Relaxed structures from a DFT study of interstitial H at the Si core of the basal 30° Shockley partial in SiC (P63mc)

They can include metastable forms and reference structures, such as a clean host or a free molecule. Learned potentials proposed many of the starting structures, and made any amorphous part.

The defect in the perfect supercell (C448HSi448, charge +1), relaxed in r2SCAN:
897
Lattice="18.6574 -20.1532 -1.5388 18.6574 20.1532 1.5388 0 0 12.3107" pbc="T T T"
Si 17.758 -17.656 0.018
C 17.779 -15.767 -0.019
Si 15.992 -15.12 -0.008
Si 21.335 -15.097 0.008
C 15.997 -13.234 -0.004
C 21.326 -13.218 0.001
Si 14.216 -12.597 -0.002
Si 19.548 -12.59 -0.002
Si 24.879 -12.593 0
C 14.217 -10.704 -0.002
C 19.546 -10.7 -0.002
C 24.876 -10.7 0
Si 10.662 -10.078 0
Si 15.992 -10.076 -0.002
Si 21.324 -10.074 -0.001
Si 26.654 -10.077 0
C 10.662 -8.189 0
C 15.992 -8.189 -0.001
C 21.323 -8.187 -0.001
C 26.653 -8.189 0
Si 7.109 -7.56 0.001
Si 12.438 -7.558 0
Si 17.769 -7.556 -0.001
Si 23.1 -7.556 0
Si 28.43 -7.559 0.001
C 7.108 -5.664 0.001
C 12.438 -5.663 0
C 17.769 -5.662 -0.001
C 23.099 -5.662 0
C 28.43 -5.664 0.001
Si 5.333 -5.043 0.002
Si 10.662 -5.04 0
Si 15.992 -5.038 0
Si 21.322 -5.038 0
Si 26.652 -5.039 0
Si 31.981 -5.044 0.001
C 5.331 -3.152 0.002
C 10.661 -3.151 0.001
C 15.992 -3.15 0
C 26.653 -3.151 0
C 31.982 -3.153 0.001
C 21.322 -3.15 0
Si 3.558 -2.527 0.004
Si 8.886 -2.52 0.001
Si 14.215 -2.519 0
Si 19.545 -2.519 0
Si 24.875 -2.519 0
Si 30.203 -2.522 0.001
C 3.555 -0.628 0.006
C 8.884 -0.625 0.002
C 14.215 -0.625 0.001
C 19.546 -0.624 0
C 24.876 -0.625 0
C 30.206 -0.626 0
C 35.51 -0.643 0.006
Si 5.338 -0.001 0.003
Si 10.663 -0.001 0.001
Si 15.992 -0.001 0
Si 21.322 -0.001 0
Si 26.652 -0.001 0
Si 31.978 -0.003 0
C 18.665 -18.278 1.53
Si 20.443 -17.63 1.545
C 15.108 -15.744 1.532
C 20.439 -15.739 1.537
Si 18.663 -15.119 1.533
C 13.329 -13.229 1.536
C 18.658 -13.233 1.532
C 23.989 -13.225 1.539
Si 16.881 -12.596 1.536
Si 22.215 -12.589 1.54
C 11.551 -10.702 1.538
C 16.881 -10.703 1.536
C 22.212 -10.698 1.538
Si 13.327 -10.078 1.538
Si 18.657 -10.075 1.537
Si 23.99 -10.074 1.539
C 7.997 -8.19 1.539
C 13.327 -8.19 1.538
C 18.657 -8.188 1.538
C 23.988 -8.187 1.539
C 29.318 -8.19 1.54
Si 9.774 -7.559 1.539
Si 15.104 -7.557 1.538
Si 20.434 -7.556 1.538
Si 25.765 -7.557 1.539
C 9.773 -5.664 1.539
C 15.103 -5.663 1.538
C 20.434 -5.662 1.538
C 25.765 -5.663 1.539
C 31.095 -5.665 1.54
Si 7.997 -5.041 1.54
Si 13.327 -5.039 1.539
Si 18.657 -5.038 1.538
Si 23.987 -5.038 1.539
Si 29.317 -5.041 1.54
C 7.996 -3.151 1.54
C 13.326 -3.151 1.539
C 23.988 -3.15 1.539
C 29.318 -3.152 1.54
C 18.657 -3.15 1.539
Si 6.222 -2.522 1.541
Si 11.55 -2.52 1.54
Si 16.88 -2.519 1.539
Si 22.21 -2.519 1.539
Si 27.539 -2.52 1.539
Si 32.864 -2.527 1.542
C 6.219 -0.625 1.542
C 11.549 -0.625 1.54
C 16.88 -0.625 1.539
C 22.211 -0.624 1.539
C 27.541 -0.625 1.539
C 32.867 -0.63 1.541
Si 2.679 -0.001 1.542
Si 7.999 -0.001 1.541
Si 13.327 -0.001 1.54
Si 18.657 -0.001 1.539
Si 23.987 -0.001 1.539
Si 29.316 -0.002 1.539
C 2.671 1.891 1.543
C 7.997 1.887 1.54
C 13.326 1.887 1.54
C 18.657 1.888 1.539
C 23.988 1.888 1.539
C 29.319 1.887 1.538
C 34.655 1.876 1.528
Si 4.457 2.524 1.545
Si 9.776 2.519 1.54
Si 15.104 2.518 1.539
Si 20.434 2.518 1.539
Si 25.764 2.519 1.538
Si 31.092 2.519 1.537
C 4.446 4.416 1.54
C 9.773 4.413 1.54
C 15.103 4.413 1.539
C 20.434 4.413 1.539
C 25.766 4.413 1.538
C 31.097 4.412 1.536
Si 7.999 5.039 1.54
Si 13.327 5.036 1.54
Si 18.657 5.036 1.539
Si 23.988 5.037 1.538
Si 29.317 5.037 1.537
C 7.996 6.926 1.539
C 13.326 6.925 1.54
C 18.658 6.925 1.54
C 23.989 6.926 1.539
C 29.32 6.925 1.538
Si 11.55 7.556 1.539
Si 16.881 7.555 1.54
Si 22.212 7.555 1.539
Si 27.542 7.557 1.538
C 11.549 9.451 1.539
C 16.881 9.45 1.54
C 22.212 9.451 1.54
C 27.543 9.451 1.539
Si 13.326 10.073 1.54
Si 18.657 10.071 1.54
Si 23.989 10.073 1.539
C 13.326 11.962 1.54
C 18.657 11.962 1.541
C 23.989 11.963 1.54
Si 15.102 12.589 1.54
Si 20.435 12.589 1.541
C 15.102 14.486 1.541
C 20.434 14.488 1.541
Si 18.656 15.1 1.543
C 18.655 17.002 1.545
Si 16.861 17.599 1.542
C 0.897 -0.643 1.567
Si 34.632 -0.012 1.554
Si 18.627 19.941 1.592
Si 17.767 -17.635 3.076
C 17.771 -15.743 3.07
Si 15.993 -15.115 3.073
Si 21.328 -15.112 3.079
C 15.994 -13.229 3.074
C 21.324 -13.226 3.076
Si 14.215 -12.596 3.075
Si 19.547 -12.595 3.073
Si 24.879 -12.594 3.078
C 14.216 -10.703 3.076
C 19.546 -10.702 3.074
C 24.877 -10.7 3.077
Si 10.662 -10.078 3.077
Si 15.992 -10.076 3.075
Si 21.323 -10.074 3.076
Si 26.654 -10.077 3.078
C 10.662 -8.19 3.077
C 15.992 -8.189 3.076
C 21.322 -8.188 3.077
C 26.653 -8.189 3.078
Si 7.109 -7.56 3.078
Si 12.439 -7.558 3.077
Si 17.769 -7.556 3.076
Si 23.099 -7.556 3.077
Si 28.43 -7.559 3.078
C 7.108 -5.664 3.079
C 12.438 -5.663 3.077
C 17.769 -5.662 3.077
C 23.099 -5.662 3.077
C 28.43 -5.664 3.079
Si 5.333 -5.043 3.08
Si 10.662 -5.04 3.078
Si 15.992 -5.038 3.077
Si 21.322 -5.038 3.077
Si 26.652 -5.039 3.078
Si 31.981 -5.044 3.08
C 5.331 -3.151 3.08
C 10.661 -3.151 3.079
C 15.992 -3.15 3.078
C 26.653 -3.151 3.078
C 31.982 -3.154 3.08
C 21.322 -3.15 3.077
Si 3.558 -2.524 3.083
Si 8.886 -2.52 3.079
Si 14.215 -2.519 3.078
Si 19.545 -2.519 3.078
Si 24.875 -2.519 3.078
Si 30.203 -2.522 3.079
C 3.553 -0.624 3.08
C 8.884 -0.625 3.08
C 14.215 -0.625 3.078
C 19.546 -0.624 3.078
C 24.876 -0.625 3.078
C 30.205 -0.626 3.078
C 35.536 -0.632 3.081
Si 5.335 -0.002 3.081
Si 10.663 -0.001 3.079
Si 15.992 -0.001 3.078
Si 21.322 -0.001 3.078
Si 26.652 -0.001 3.078
Si 31.978 -0.004 3.08
C 5.333 1.887 3.081
C 10.661 1.887 3.079
C 15.992 1.888 3.078
C 21.323 1.888 3.078
C 26.654 1.887 3.077
C 31.987 1.885 3.074
Si 7.113 2.52 3.08
Si 12.439 2.518 3.078
Si 17.769 2.518 3.078
Si 23.099 2.519 3.077
Si 28.429 2.519 3.077
Si 33.76 2.517 3.077
C 7.109 4.414 3.079
C 12.438 4.413 3.078
C 17.769 4.413 3.078
C 23.1 4.413 3.077
C 28.431 4.413 3.076
Si 5.336 5.041 3.08
Si 10.663 5.037 3.078
Si 15.992 5.036 3.078
Si 21.323 5.036 3.078
Si 26.653 5.037 3.077
Si 31.984 5.037 3.074
C 10.661 6.926 3.078
C 15.992 6.925 3.078
C 21.323 6.925 3.078
C 26.654 6.925 3.077
Si 8.886 7.558 3.078
Si 14.215 7.555 3.078
Si 19.546 7.555 3.078
Si 24.877 7.556 3.078
Si 30.207 7.557 3.076
C 8.884 9.452 3.078
C 14.215 9.45 3.079
C 19.546 9.45 3.079
C 24.877 9.451 3.078
Si 10.661 10.075 3.078
Si 15.992 10.072 3.079
Si 21.323 10.072 3.079
Si 26.654 10.074 3.078
C 15.991 11.962 3.079
C 21.323 11.963 3.079
Si 12.437 12.592 3.079
Si 17.768 12.588 3.08
Si 23.101 12.591 3.079
C 17.768 14.486 3.081
C 23.101 14.487 3.079
Si 15.988 15.101 3.082
Si 21.326 15.103 3.081
C 15.986 16.994 3.084
C 21.327 16.996 3.082
Si 19.554 17.599 3.097
C 18.659 -18.268 4.612
Si 20.436 -17.631 4.617
C 15.105 -15.741 4.611
C 20.435 -15.739 4.615
Si 18.66 -15.112 4.61
C 13.328 -13.228 4.614
C 18.658 -13.227 4.612
C 23.989 -13.226 4.616
Si 16.881 -12.594 4.613
Si 22.214 -12.592 4.615
C 11.551 -10.702 4.616
C 16.881 -10.701 4.614
C 22.211 -10.7 4.615
Si 13.327 -10.077 4.615
Si 18.657 -10.075 4.613
Si 23.989 -10.075 4.616
C 7.997 -8.19 4.617
C 13.327 -8.189 4.615
C 18.657 -8.188 4.615
C 23.988 -8.188 4.616
C 29.318 -8.19 4.617
Si 9.774 -7.558 4.616
Si 15.104 -7.557 4.615
Si 20.434 -7.555 4.615
Si 25.765 -7.557 4.617
C 9.773 -5.664 4.617
C 15.104 -5.663 4.616
C 20.434 -5.662 4.616
C 25.764 -5.663 4.617
C 31.094 -5.665 4.618
Si 7.997 -5.041 4.618
Si 13.327 -5.039 4.616
Si 18.657 -5.038 4.616
Si 23.987 -5.038 4.616
Si 29.317 -5.041 4.618
C 7.996 -3.151 4.618
C 13.326 -3.151 4.617
C 23.988 -3.15 4.616
C 29.317 -3.152 4.618
C 18.657 -3.15 4.616
Si 6.221 -2.521 4.619
Si 11.55 -2.52 4.617
Si 16.88 -2.519 4.617
Si 22.21 -2.519 4.616
Si 27.54 -2.52 4.617
Si 32.869 -2.524 4.619
C 0.89 -0.63 4.625
C 6.218 -0.625 4.619
C 11.549 -0.625 4.618
C 16.88 -0.625 4.617
C 22.211 -0.624 4.616
C 27.541 -0.625 4.617
C 32.871 -0.628 4.617
Si 2.668 -0.002 4.622
Si 7.998 -0.002 4.619
Si 13.327 -0.001 4.617
Si 18.657 -0.001 4.617
Si 23.987 -0.001 4.616
Si 29.316 -0.002 4.617
Si 34.644 -0.006 4.621
C 2.666 1.887 4.619
C 7.996 1.887 4.618
C 13.326 1.887 4.617
C 18.657 1.888 4.617
C 23.988 1.888 4.616
C 29.32 1.887 4.615
C 34.651 1.884 4.612
Si 4.447 2.521 4.619
Si 9.775 2.519 4.618
Si 15.104 2.518 4.617
Si 20.434 2.518 4.617
Si 25.764 2.519 4.616
Si 31.094 2.519 4.614
C 4.444 4.414 4.617
C 9.773 4.413 4.617
C 15.103 4.413 4.617
C 20.434 4.413 4.617
C 25.766 4.413 4.616
C 31.098 4.412 4.613
Si 7.999 5.038 4.618
Si 13.327 5.036 4.617
Si 18.657 5.036 4.617
Si 23.988 5.037 4.616
Si 29.318 5.037 4.614
C 7.997 6.926 4.617
C 13.326 6.925 4.617
C 18.658 6.925 4.617
C 23.989 6.925 4.616
C 29.32 6.925 4.615
Si 11.55 7.556 4.617
Si 16.881 7.555 4.617
Si 22.212 7.555 4.617
Si 27.542 7.557 4.616
C 11.549 9.451 4.617
C 16.881 9.45 4.618
C 22.212 9.451 4.617
C 27.543 9.451 4.616
Si 13.326 10.073 4.617
Si 18.658 10.071 4.618
Si 23.989 10.073 4.617
C 13.326 11.962 4.618
C 18.657 11.962 4.619
C 23.989 11.963 4.618
Si 15.102 12.589 4.619
Si 20.435 12.589 4.619
C 15.102 14.486 4.62
C 20.434 14.487 4.62
Si 18.657 15.101 4.623
C 18.655 16.994 4.626
Si 16.877 17.622 4.622
Si 18.652 20.141 4.639
Si 17.766 -17.631 6.144
C 17.77 -15.738 6.149
Si 15.99 -15.112 6.149
Si 19.548 -12.589 6.149
Si 21.327 -15.11 6.152
C 15.992 -13.226 6.152
C 21.324 -13.224 6.153
Si 14.214 -12.594 6.153
Si 24.879 -12.594 6.154
C 14.216 -10.701 6.154
C 19.547 -10.698 6.152
C 24.877 -10.7 6.155
Si 10.662 -10.077 6.154
Si 15.991 -10.075 6.153
Si 21.324 -10.073 6.153
Si 26.654 -10.077 6.155
C 10.662 -8.189 6.155
C 15.992 -8.188 6.154
C 21.323 -8.187 6.154
C 26.653 -8.189 6.156
Si 7.108 -7.559 6.156
Si 12.438 -7.557 6.154
Si 17.769 -7.556 6.154
Si 23.1 -7.555 6.155
Si 28.429 -7.559 6.156
C 7.108 -5.664 6.156
C 12.438 -5.663 6.155
C 17.769 -5.662 6.155
C 23.099 -5.662 6.155
C 28.429 -5.664 6.156
Si 5.332 -5.042 6.157
Si 10.662 -5.04 6.156
Si 15.992 -5.038 6.155
Si 21.322 -5.038 6.155
Si 26.652 -5.039 6.156
Si 31.981 -5.043 6.157
C 5.33 -3.151 6.158
C 10.661 -3.151 6.156
C 15.992 -3.15 6.155
C 26.653 -3.151 6.156
C 31.983 -3.153 6.157
C 21.322 -3.15 6.155
Si 3.556 -2.522 6.159
Si 8.886 -2.52 6.157
Si 14.215 -2.519 6.156
Si 19.545 -2.519 6.155
Si 24.875 -2.519 6.155
Si 30.204 -2.522 6.156
C 3.552 -0.625 6.16
C 8.883 -0.625 6.157
C 14.215 -0.625 6.156
C 19.546 -0.624 6.155
C 24.876 -0.625 6.155
C 30.206 -0.626 6.155
C 35.537 -0.628 6.158
Si 5.332 -0.001 6.158
Si 10.662 -0.001 6.156
Si 15.992 -0.001 6.156
Si 21.322 -0.001 6.155
Si 26.652 -0.001 6.155
Si 31.98 -0.003 6.155
C 5.33 1.888 6.157
C 10.661 1.887 6.156
C 15.992 1.887 6.156
C 21.323 1.888 6.155
C 26.654 1.887 6.154
C 31.985 1.886 6.153
Si 7.11 2.519 6.157
Si 12.439 2.518 6.156
Si 17.769 2.518 6.156
Si 23.099 2.519 6.155
Si 28.429 2.519 6.154
Si 33.758 2.519 6.151
C 7.108 4.414 6.156
C 12.438 4.413 6.156
C 17.769 4.413 6.156
C 23.1 4.413 6.155
C 28.431 4.413 6.153
Si 5.334 5.04 6.155
Si 10.663 5.037 6.156
Si 15.992 5.036 6.156
Si 21.323 5.036 6.155
Si 26.653 5.037 6.154
Si 31.983 5.038 6.152
C 10.661 6.926 6.156
C 15.992 6.925 6.156
C 21.323 6.925 6.156
C 26.654 6.925 6.154
Si 8.886 7.558 6.155
Si 14.215 7.555 6.156
Si 19.546 7.555 6.156
Si 24.877 7.556 6.155
Si 30.207 7.557 6.154
C 8.884 9.452 6.155
C 14.215 9.45 6.156
C 19.546 9.45 6.157
C 24.877 9.451 6.156
Si 10.661 10.075 6.156
Si 15.992 10.072 6.157
Si 21.323 10.072 6.157
Si 26.654 10.075 6.155
C 15.991 11.961 6.157
C 21.323 11.963 6.157
Si 12.437 12.592 6.157
Si 17.768 12.589 6.158
Si 23.101 12.592 6.157
C 17.767 14.486 6.16
C 23.1 14.489 6.157
Si 15.99 15.107 6.159
Si 21.324 15.109 6.158
C 15.99 16.998 6.159
C 21.323 17.001 6.159
Si 19.548 17.626 6.164
C 18.653 -18.261 7.697
Si 20.437 -17.622 7.692
C 15.102 -15.738 7.689
C 20.434 -15.732 7.694
Si 18.66 -15.098 7.679
C 13.326 -13.226 7.692
C 18.658 -13.218 7.688
C 23.989 -13.225 7.693
Si 16.879 -12.589 7.689
Si 22.215 -12.588 7.69
C 11.55 -10.701 7.693
C 16.881 -10.698 7.692
C 22.212 -10.697 7.692
Si 13.326 -10.075 7.692
Si 18.657 -10.073 7.691
Si 23.989 -10.074 7.693
C 7.997 -8.189 7.694
C 13.327 -8.188 7.693
C 18.658 -8.187 7.693
C 23.988 -8.187 7.694
C 29.318 -8.19 7.695
Si 9.774 -7.558 7.694
Si 15.104 -7.556 7.693
Si 20.434 -7.555 7.693
Si 25.765 -7.557 7.694
C 9.773 -5.663 7.695
C 15.104 -5.663 7.694
C 20.434 -5.662 7.694
C 25.765 -5.663 7.694
C 31.094 -5.665 7.696
Si 7.997 -5.041 7.695
Si 13.327 -5.039 7.694
Si 18.657 -5.038 7.693
Si 23.987 -5.038 7.694
Si 29.317 -5.041 7.695
C 7.996 -3.151 7.696
C 13.326 -3.151 7.694
C 23.988 -3.15 7.694
C 29.318 -3.152 7.695
C 18.657 -3.15 7.694
Si 6.221 -2.521 7.696
Si 11.55 -2.52 7.695
Si 16.88 -2.519 7.694
Si 22.21 -2.519 7.694
Si 27.54 -2.52 7.694
Si 32.869 -2.523 7.695
C 0.887 -0.625 7.703
C 6.217 -0.625 7.697
C 11.549 -0.625 7.695
C 16.88 -0.625 7.694
C 22.211 -0.624 7.694
C 27.541 -0.625 7.694
C 32.871 -0.627 7.695
Si 2.666 0 7.698
Si 7.998 -0.001 7.696
Si 13.327 -0.001 7.695
Si 18.657 -0.001 7.694
Si 23.987 -0.001 7.694
Si 29.316 -0.002 7.694
Si 34.643 -0.003 7.691
C 2.664 1.889 7.698
C 7.996 1.887 7.695
C 13.326 1.887 7.695
C 18.657 1.888 7.694
C 23.988 1.888 7.694
C 29.318 1.887 7.693
C 34.649 1.887 7.691
Si 4.445 2.522 7.695
Si 9.775 2.519 7.695
Si 15.104 2.518 7.695
Si 20.434 2.518 7.694
Si 25.764 2.519 7.693
Si 31.091 2.519 7.69
C 4.443 4.415 7.694
C 9.773 4.413 7.695
C 15.103 4.413 7.695
C 20.435 4.413 7.694
C 25.766 4.413 7.693
C 31.096 4.413 7.691
Si 7.999 5.038 7.694
Si 13.327 5.036 7.695
Si 18.657 5.036 7.695
Si 23.988 5.037 7.694
Si 29.317 5.038 7.692
C 7.996 6.926 7.694
C 13.326 6.925 7.695
C 18.658 6.925 7.695
C 23.989 6.925 7.694
C 29.319 6.926 7.693
Si 11.55 7.556 7.695
Si 16.881 7.555 7.695
Si 22.212 7.555 7.694
Si 27.541 7.557 7.693
C 11.549 9.451 7.695
C 16.881 9.45 7.695
C 22.212 9.451 7.695
C 27.543 9.451 7.694
Si 13.326 10.073 7.695
Si 18.658 10.072 7.695
Si 23.989 10.074 7.695
C 13.326 11.963 7.695
C 18.657 11.962 7.696
C 23.988 11.963 7.695
Si 15.102 12.591 7.696
Si 20.435 12.591 7.696
C 15.102 14.487 7.697
C 20.434 14.488 7.697
Si 18.657 15.107 7.697
C 18.656 17 7.699
Si 16.879 17.628 7.697
Si 18.655 20.149 7.699
Si 17.721 -17.569 9.178
C 17.762 -15.709 9.22
Si 15.979 -15.098 9.226
Si 21.334 -15.097 9.224
C 15.989 -13.219 9.229
C 21.326 -13.218 9.229
Si 14.211 -12.59 9.23
Si 19.548 -12.588 9.228
Si 24.879 -12.593 9.232
C 14.214 -10.699 9.231
C 19.546 -10.698 9.231
C 24.876 -10.7 9.232
Si 10.662 -10.077 9.232
Si 15.991 -10.074 9.231
Si 21.324 -10.073 9.231
Si 26.654 -10.077 9.233
C 10.662 -8.189 9.233
C 15.992 -8.188 9.232
C 21.323 -8.187 9.232
C 26.653 -8.189 9.233
Si 7.109 -7.559 9.233
Si 12.439 -7.557 9.233
Si 17.769 -7.555 9.232
Si 23.1 -7.556 9.233
Si 28.429 -7.559 9.234
C 7.108 -5.664 9.234
C 12.438 -5.663 9.233
C 17.769 -5.662 9.232
C 23.099 -5.662 9.233
C 28.43 -5.664 9.234
Si 5.332 -5.042 9.234
Si 10.662 -5.04 9.233
Si 15.992 -5.038 9.233
Si 21.322 -5.038 9.232
Si 26.652 -5.039 9.233
Si 31.981 -5.043 9.234
C 5.33 -3.151 9.235
C 10.661 -3.151 9.234
C 15.992 -3.15 9.233
C 26.653 -3.151 9.233
C 31.982 -3.152 9.234
C 21.322 -3.15 9.233
Si 3.556 -2.523 9.234
Si 8.886 -2.52 9.234
Si 14.215 -2.519 9.233
Si 19.545 -2.519 9.233
Si 24.875 -2.519 9.233
Si 30.203 -2.522 9.233
C 3.55 -0.624 9.239
C 8.884 -0.625 9.234
C 14.215 -0.625 9.233
C 19.546 -0.624 9.233
C 24.876 -0.625 9.233
C 30.206 -0.626 9.233
C 35.534 -0.628 9.234
Si 5.334 -0.001 9.236
Si 10.663 -0.001 9.234
Si 15.992 -0.001 9.233
Si 21.322 -0.001 9.233
Si 26.652 -0.001 9.233
Si 31.979 -0.003 9.231
Si 37.302 -0.005 9.228
C 5.331 1.887 9.233
C 10.661 1.887 9.234
C 15.992 1.887 9.233
C 21.323 1.888 9.233
C 26.654 1.887 9.232
C 31.981 1.886 9.231
Si 7.112 2.52 9.233
Si 12.439 2.518 9.234
Si 17.769 2.518 9.233
Si 23.099 2.519 9.233
Si 28.428 2.519 9.232
Si 33.749 2.523 9.223
C 7.108 4.414 9.233
C 12.438 4.413 9.234
C 17.769 4.413 9.233
C 23.1 4.413 9.233
C 28.431 4.413 9.231
Si 5.336 5.041 9.231
Si 10.663 5.037 9.233
Si 15.992 5.036 9.234
Si 21.323 5.036 9.233
Si 26.653 5.037 9.232
Si 31.979 5.04 9.229
C 10.661 6.926 9.233
C 15.992 6.925 9.234
C 21.323 6.925 9.233
C 26.654 6.926 9.232
Si 8.886 7.558 9.233
Si 14.215 7.555 9.234
Si 19.546 7.555 9.234
Si 24.877 7.556 9.233
Si 30.206 7.558 9.231
C 8.884 9.452 9.233
C 14.215 9.45 9.234
C 19.546 9.45 9.234
C 24.877 9.451 9.233
Si 10.661 10.075 9.233
Si 15.992 10.072 9.234
Si 21.323 10.073 9.234
Si 26.654 10.075 9.233
C 15.992 11.962 9.234
C 21.323 11.963 9.234
Si 12.437 12.593 9.234
Si 17.768 12.59 9.235
Si 23.1 12.593 9.234
C 17.768 14.487 9.235
C 23.1 14.489 9.235
Si 15.99 15.108 9.235
Si 21.324 15.109 9.235
C 15.99 17 9.235
C 21.322 17.002 9.236
Si 19.547 17.628 9.235
H 19.118 -18.93 9.99
C 18.686 -18.213 10.722
Si 20.505 -17.567 10.788
C 15.103 -15.74 10.766
C 20.448 -15.708 10.772
Si 18.661 -15.104 10.764
C 13.328 -13.227 10.769
C 18.658 -13.224 10.768
C 23.989 -13.225 10.771
Si 16.88 -12.591 10.769
Si 22.216 -12.588 10.77
C 11.551 -10.702 10.771
C 16.881 -10.7 10.77
C 22.212 -10.698 10.77
Si 13.326 -10.076 10.771
Si 18.657 -10.073 10.77
Si 23.989 -10.074 10.771
C 7.997 -8.19 10.772
C 13.327 -8.189 10.772
C 18.657 -8.187 10.771
C 23.988 -8.187 10.771
C 29.318 -8.19 10.772
Si 9.774 -7.558 10.772
Si 15.104 -7.556 10.771
Si 20.434 -7.555 10.771
Si 25.765 -7.557 10.772
C 9.773 -5.664 10.772
C 15.104 -5.663 10.771
C 20.434 -5.662 10.771
C 25.765 -5.663 10.772
C 31.095 -5.665 10.773
Si 7.997 -5.041 10.773
Si 13.327 -5.039 10.772
Si 18.657 -5.038 10.771
Si 23.987 -5.038 10.772
Si 29.316 -5.041 10.773
C 7.996 -3.151 10.773
C 13.326 -3.151 10.772
C 23.988 -3.15 10.772
C 29.318 -3.152 10.772
C 18.657 -3.15 10.772
Si 6.221 -2.522 10.774
Si 11.55 -2.52 10.773
Si 16.88 -2.519 10.772
Si 22.21 -2.519 10.772
Si 27.539 -2.52 10.772
Si 32.866 -2.524 10.772
C 0.882 -0.635 10.784
C 6.218 -0.625 10.774
C 11.549 -0.625 10.773
C 16.88 -0.625 10.772
C 22.211 -0.624 10.772
C 27.541 -0.625 10.772
C 32.872 -0.625 10.773
Si 2.679 -0.005 10.78
Si 7.999 -0.001 10.773
Si 13.327 -0.001 10.772
Si 18.657 -0.001 10.772
Si 23.987 -0.001 10.772
Si 29.316 -0.002 10.771
Si 34.64 -0.001 10.762
C 2.663 1.893 10.779
C 7.996 1.887 10.773
C 13.326 1.887 10.772
C 18.657 1.888 10.772
C 23.988 1.888 10.772
C 29.318 1.887 10.771
C 34.644 1.89 10.768
Si 4.454 2.523 10.77
Si 9.775 2.519 10.773
Si 15.104 2.518 10.772
Si 20.434 2.518 10.772
Si 25.764 2.519 10.771
Si 31.091 2.52 10.77
C 4.445 4.416 10.771
C 9.773 4.413 10.772
C 15.103 4.413 10.772
C 20.434 4.413 10.772
C 25.766 4.413 10.771
C 31.096 4.413 10.769
Si 7.999 5.039 10.772
Si 13.327 5.036 10.772
Si 18.657 5.036 10.772
Si 23.988 5.037 10.771
Si 29.317 5.038 10.77
C 7.996 6.926 10.772
C 13.326 6.925 10.773
C 18.658 6.925 10.773
C 23.989 6.926 10.772
C 29.32 6.926 10.771
Si 11.55 7.556 10.772
Si 16.881 7.555 10.773
Si 22.212 7.555 10.772
Si 27.541 7.557 10.771
C 11.549 9.451 10.772
C 16.881 9.45 10.773
C 22.212 9.451 10.773
C 27.543 9.451 10.772
Si 13.326 10.073 10.773
Si 18.658 10.072 10.773
Si 23.989 10.073 10.772
C 13.326 11.963 10.773
C 18.657 11.963 10.774
C 23.989 11.963 10.773
Si 15.102 12.59 10.773
Si 20.435 12.59 10.773
C 15.102 14.487 10.773
C 20.434 14.488 10.774
Si 18.657 15.104 10.773
C 18.655 16.998 10.774
Si 16.877 17.625 10.772
C 5.332 1.888 12.312
C 10.661 1.887 12.311
C 15.992 1.888 12.311
C 21.323 1.888 12.311
C 26.654 1.887 12.31
C 31.984 1.886 12.309
Si 7.113 2.52 12.312
Si 12.439 2.518 12.311
Si 17.769 2.518 12.311
Si 23.099 2.519 12.31
Si 28.428 2.519 12.31
Si 33.752 2.522 12.305
C 7.109 4.414 12.311
C 12.438 4.413 12.311
C 17.769 4.413 12.311
C 23.1 4.413 12.31
C 28.431 4.413 12.309
Si 5.336 5.042 12.31
Si 10.663 5.037 12.311
Si 15.992 5.036 12.311
Si 21.323 5.036 12.311
Si 26.653 5.037 12.31
Si 31.98 5.039 12.308
C 10.661 6.926 12.311
C 15.992 6.925 12.311
C 21.323 6.925 12.311
C 26.654 6.925 12.31
Si 8.886 7.558 12.311
Si 14.215 7.555 12.311
Si 19.546 7.555 12.311
Si 24.877 7.556 12.31
Si 30.206 7.558 12.31
C 8.884 9.452 12.311
C 14.215 9.45 12.312
C 19.546 9.451 12.312
C 24.877 9.451 12.311
Si 10.661 10.075 12.311
Si 15.992 10.072 12.312
Si 21.323 10.072 12.312
Si 26.654 10.075 12.311
C 15.991 11.962 12.312
C 21.323 11.963 12.312
Si 12.437 12.593 12.312
Si 17.768 12.589 12.312
Si 23.101 12.591 12.312
C 17.768 14.488 12.313
C 23.1 14.488 12.312
Si 15.988 15.102 12.311
Si 21.325 15.105 12.312
C 15.987 16.995 12.31
C 21.325 16.999 12.314
Si 19.55 17.606 12.306
